Relaxed surfaces of MgMnTi2O6 (R3)

Miller indices refer to the conventional cell with roughly a = 5.2 Å, c = 14.2 Å. A slab's termination, or an adsorbate's site, needn't be the most stable one. Unless it was free, the lattice is the bulk crystal's, which may come from another functional.

A (11-20) slab with H2O added as an adsorbate (2 H, 8 Mg, 8 Mn, 49 O and 16 Ti atoms), relaxed in r2SCAN+U with the first 24 atoms held:
83
Lattice="-4.7158 7.485 0 -6.3482 -7.485 0 0 0 24.3631" pbc="T T F"
O -4.836 -4.616 6.154
O -4.022 2.867 6.155
O -7.397 0.234 6.36
O -1.866 0.235 6.361
O -5.969 -1.913 6.616
O -5.155 5.572 6.614
Mn -7.879 2.14 7.025
Mn -2.347 2.141 7.025
Ti -5.9 -3.704 7.194
Ti -7.763 -1.363 7.169
Ti -2.231 -1.363 7.169
Mg -11.01 0.053 7.205
Mg -5.478 0.053 7.204
Ti -5.084 3.781 7.194
O -7.888 -3.356 7.509
O -7.073 4.129 7.511
O -6.452 -5.603 8.055
O -9.366 -0.767 8.09
O -3.833 -0.767 8.091
O -5.636 1.881 8.055
O -6.871 -0.738 8.743
O -1.338 -0.738 8.743
O -5.084 -3.485 8.864
O -4.268 4 8.863
O -8.428 1.746 9.043
O -2.893 1.751 9.043
Mg -8.653 -3.744 9.611
Mg -7.862 3.701 9.62
Ti -5.679 -5.302 9.706
Mn -5.259 -1.613 9.726
Ti -8.343 0.022 9.738
Ti -2.817 0.034 9.716
Ti -4.85 2.172 9.689
Mn -4.415 5.883 9.713
O -10.212 0.434 10.431
O -4.677 0.434 10.431
O -8.748 -1.877 10.537
O -3.208 -1.887 10.536
O -6.25 2.982 10.632
O -7.083 -4.534 10.656
O -4.53 -4.469 11.233
O -3.72 3.022 11.216
O -7.511 0.287 11.402
O -1.948 0.271 11.402
O -6.082 -1.971 11.602
O -5.273 5.561 11.643
Ti -5.164 3.742 12.146
Ti -5.942 -3.727 12.232
Ti -2.469 -1.552 12.2
Mg -6.336 -7.47 12.267
Ti -8.03 -1.57 12.288
Mg -5.648 -0.007 12.294
Mn -2.203 2.143 12.375
Mn -7.815 2.113 12.463
O -7.056 4.225 12.915
O -7.844 -3.328 12.962
O -6.439 -5.642 13.116
O -3.935 -0.636 13.096
O -5.699 1.909 13.103
O -9.445 -0.744 13.194
O -4.2 3.956 13.736
O -5.026 -3.493 13.808
O -6.993 -0.808 13.821
O -1.551 -0.788 14.045
O -2.967 1.833 14.505
O -8.41 1.913 14.529
Ti -3.22 -0.246 14.731
Ti -4.923 2.392 14.699
Ti -5.616 -5.35 14.756
Mg -8.473 -3.785 14.835
Mg -3.068 -3.556 14.787
Ti -8.597 -0.39 14.976
Mn -4.812 5.546 14.993
Mn -5.867 -2.108 15.198
O -9.152 -2.036 15.546
O -10.231 0.429 15.524
O -3.742 -1.78 15.56
O -5.922 3.618 15.567
O -6.662 -4.123 15.65
O -4.816 0.722 15.681
H -5.639 0.316 16.058
O -7.032 -0.558 16.322
H -7.292 -0.765 17.225

A (11-20) slab with H2O added as an adsorbate (2 H, 8 Mg, 8 Mn, 49 O and 16 Ti atoms), relaxed in r2SCAN+U with the first 26 atoms held:
83
Lattice="-4.7158 7.485 0 -6.3482 -7.485 0 0 0 24.3631" pbc="T T F"
O -6.823 -4.324 6.154
O -6.004 3.166 6.155
O -8.96 -1.847 6.302
O -3.427 -1.846 6.301
O -10.421 0.346 6.47
O -4.889 0.347 6.47
Mn -5.495 -1.729 6.942
Mn -4.681 5.753 6.939
Mg -8.534 -3.726 6.988
Mg -7.717 3.758 6.988
Ti -5.756 -5.354 7.083
Ti -8.661 -0.218 7.086
Ti -3.127 -0.218 7.086
Ti -4.939 2.132 7.083
O -8.474 1.796 7.271
O -2.944 1.797 7.271
O -5.087 -3.516 7.969
O -7.01 -0.737 8.004
O -1.477 -0.737 8.004
O -4.269 3.969 7.971
O -9.475 -0.739 8.715
O -3.943 -0.738 8.714
O -6.478 -5.62 8.796
O -5.662 1.865 8.795
O -7.873 -3.3 8.872
O -7.057 4.185 8.872
Mn -7.754 2.113 9.408
Mn -2.219 2.128 9.477
Ti -5.958 -3.759 9.585
Ti -8.004 -1.6 9.612
Ti -2.471 -1.599 9.623
Mg -5.599 0.011 9.601
Mg -0.084 -0.007 9.576
Ti -5.127 3.709 9.612
O -6.097 -1.974 10.217
O -5.283 5.503 10.229
O -7.527 0.27 10.437
O -1.983 0.27 10.483
O -4.531 -4.481 10.557
O -3.722 3.031 10.634
O -7.096 -4.515 11.165
O -6.248 2.964 11.218
O -8.805 -1.891 11.287
O -3.201 -1.904 11.304
O -10.259 0.397 11.415
O -4.695 0.479 11.421
Ti -5.695 -5.308 12.097
Mn -5.24 -1.612 12.117
Ti -8.399 0.005 12.076
Mn -4.518 5.894 12.145
Mg -8.669 -3.744 12.226
Ti -2.842 0.059 12.159
Ti -4.887 2.185 12.21
Mg -7.885 3.674 12.154
O -8.427 1.719 12.753
O -5.074 -3.527 12.931
O -2.923 1.774 12.867
O -6.918 -0.805 12.973
O -4.276 4.039 13.041
O -1.402 -0.653 13.255
O -3.9 -0.806 13.609
O -6.449 -5.598 13.725
O -9.365 -0.749 13.842
O -5.616 1.953 13.92
O -7.855 -3.344 14.202
O -7.159 4.1 14.153
Ti -5.826 -3.815 14.612
Ti -2.437 -1.624 14.632
Ti -7.664 -1.373 14.555
Mg -6.324 -7.432 14.655
Ti -5.079 3.781 14.69
Mn -7.768 1.935 14.765
Mn -2.284 2.308 14.853
Mg -5.155 -0.207 15.134
O -5.925 -2.067 15.218
O -5.424 5.581 15.331
O -7.168 0.131 15.5
O -4.695 -4.724 15.593
O -3.94 3.03 15.755
O -1.223 0.93 15.975
O -3.426 -0.783 16.105
H -2.794 -0.205 16.56
H -0.911 1.194 16.844

A (11-20) slab with H2O added as an adsorbate (2 H, 8 Mg, 8 Mn, 49 O and 16 Ti atoms), relaxed in r2SCAN+U with the first 24 atoms held:
83
Lattice="-4.7158 7.485 0 -6.3482 -7.485 0 0 0 24.3631" pbc="T T F"
O -4.836 -4.616 6.154
O -4.022 2.867 6.155
O -7.397 0.234 6.36
O -1.866 0.235 6.361
O -5.969 -1.913 6.616
O -5.155 5.572 6.614
Mn -7.879 2.14 7.025
Mn -2.347 2.141 7.025
Ti -5.9 -3.704 7.194
Ti -7.763 -1.363 7.169
Ti -2.231 -1.363 7.169
Mg -11.01 0.053 7.205
Mg -5.478 0.053 7.204
Ti -5.084 3.781 7.194
O -7.888 -3.356 7.509
O -7.073 4.129 7.511
O -6.452 -5.603 8.055
O -9.366 -0.767 8.09
O -3.833 -0.767 8.091
O -5.636 1.881 8.055
O -6.871 -0.738 8.743
O -1.338 -0.738 8.743
O -5.084 -3.485 8.864
O -4.268 4 8.863
O -8.421 1.752 9.039
O -2.904 1.756 9.058
Mg -8.669 -3.777 9.6
Mg -7.834 3.751 9.605
Ti -5.667 -5.313 9.686
Mn -5.235 -1.602 9.715
Ti -8.35 0.033 9.708
Ti -2.822 0.018 9.732
Ti -4.868 2.19 9.722
Mn -4.442 5.867 9.727
O -10.206 0.429 10.423
O -4.684 0.442 10.444
O -8.734 -1.898 10.511
O -3.215 -1.872 10.531
O -7.073 -4.519 10.626
O -6.263 2.972 10.679
O -4.527 -4.469 11.199
O -3.727 3.053 11.286
O -7.472 0.263 11.38
O -1.978 0.271 11.393
O -6.085 -1.966 11.612
O -5.243 5.524 11.623
Ti -5.959 -3.778 12.158
Ti -7.978 -1.587 12.173
Ti -2.522 -1.541 12.295
Mg -5.551 -0.035 12.308
Mg -0.089 -0.015 12.27
Mn -7.697 2.146 12.306
Ti -5.124 3.806 12.292
Mn -2.24 2.113 12.406
O -7.878 -3.276 12.931
O -7.033 4.153 12.944
O -6.492 -5.606 13.041
O -9.435 -0.691 13.075
O -5.568 1.832 13.11
O -3.933 -0.771 13.202
O -4.997 -3.585 13.727
O -1.498 -0.787 13.813
O -6.975 -0.77 13.932
O -4.395 4.051 14.016
O -8.442 1.814 14.465
O -2.876 1.968 14.46
Ti -5.719 -5.255 14.686
Ti -8.661 -0.212 14.678
Ti -4.729 2.103 14.702
Mg -7.736 3.714 14.748
Mg -8.572 -3.563 14.809
Mn -5.713 -2.082 14.977
Ti -3.093 -0.461 15.044
Mn -4.835 5.955 15.212
O -10.374 0.53 15.411
O -6.713 -3.992 15.562
O -3.681 -2.083 15.551
O -9.048 -1.758 15.575
O -4.665 0.484 15.566
O -6.064 3.109 15.819
O -1.687 -0.497 16.405
H -1.161 0.309 16.493
H -6.274 2.694 16.661

A (11-20) slab (8 Mg, 8 Mn, 48 O and 16 Ti atoms), relaxed in r2SCAN+U with the first 26 atoms held:
80
Lattice="-4.7158 7.485 0 -6.3482 -7.485 0 0 0 24.3631" pbc="T T F"
O -6.823 -4.324 6.154
O -6.004 3.166 6.155
O -8.96 -1.847 6.302
O -3.427 -1.846 6.301
O -10.421 0.346 6.47
O -4.889 0.347 6.47
Mn -5.495 -1.729 6.942
Mn -4.681 5.753 6.939
Mg -8.534 -3.726 6.988
Mg -7.717 3.758 6.988
Ti -5.756 -5.354 7.083
Ti -8.661 -0.218 7.086
Ti -3.127 -0.218 7.086
Ti -4.939 2.132 7.083
O -8.474 1.796 7.271
O -2.944 1.797 7.271
O -5.087 -3.516 7.969
O -7.01 -0.737 8.004
O -1.477 -0.737 8.004
O -4.269 3.969 7.971
O -9.475 -0.739 8.715
O -3.943 -0.738 8.714
O -6.478 -5.62 8.796
O -5.662 1.865 8.795
O -7.873 -3.3 8.872
O -7.057 4.185 8.872
Mn -7.754 2.128 9.447
Mn -2.228 2.151 9.471
Ti -5.949 -3.776 9.595
Ti -8.002 -1.598 9.617
Ti -2.463 -1.601 9.598
Mg -5.605 0.012 9.591
Mg -0.074 0.011 9.583
Ti -5.127 3.707 9.606
O -6.093 -1.982 10.208
O -5.273 5.515 10.195
O -7.521 0.274 10.444
O -1.979 0.286 10.442
O -4.547 -4.489 10.597
O -3.72 3.061 10.63
O -7.086 -4.516 11.226
O -6.254 2.998 11.238
O -8.771 -1.895 11.302
O -3.197 -1.909 11.268
O -4.694 0.518 11.384
O -10.243 0.412 11.46
Mn -5.244 -1.668 12.087
Ti -8.356 0.02 12.115
Ti -2.874 0.071 12.079
Mn -4.484 5.869 12.059
Ti -5.703 -5.303 12.177
Ti -4.879 2.215 12.213
Mg -7.859 3.71 12.245
Mg -8.651 -3.739 12.297
O -8.412 1.731 12.815
O -2.933 1.781 12.85
O -5.083 -3.555 12.989
O -6.852 -0.781 12.986
O -4.267 4.077 13.046
O -1.378 -0.615 13.148
O -3.913 -0.866 13.491
O -9.26 -0.791 13.798
O -6.458 -5.647 13.851
O -5.563 1.942 13.916
O -7.11 4.182 14.307
O -7.82 -3.375 14.381
Mg -10.905 -0.023 14.469
Ti -7.562 -1.331 14.607
Ti -2.401 -1.322 14.622
Ti -5.839 -3.757 14.698
Ti -5.123 3.956 14.697
Mn -7.771 2.065 14.848
Mg -5.099 0.079 14.903
Mn -2.517 2.176 14.917
O -5.798 -1.953 15.197
O -5.338 5.792 15.296
O -7.154 0.213 15.482
O -2.933 0.164 15.555
O -4.747 -4.692 15.693
O -4.056 3.157 15.797
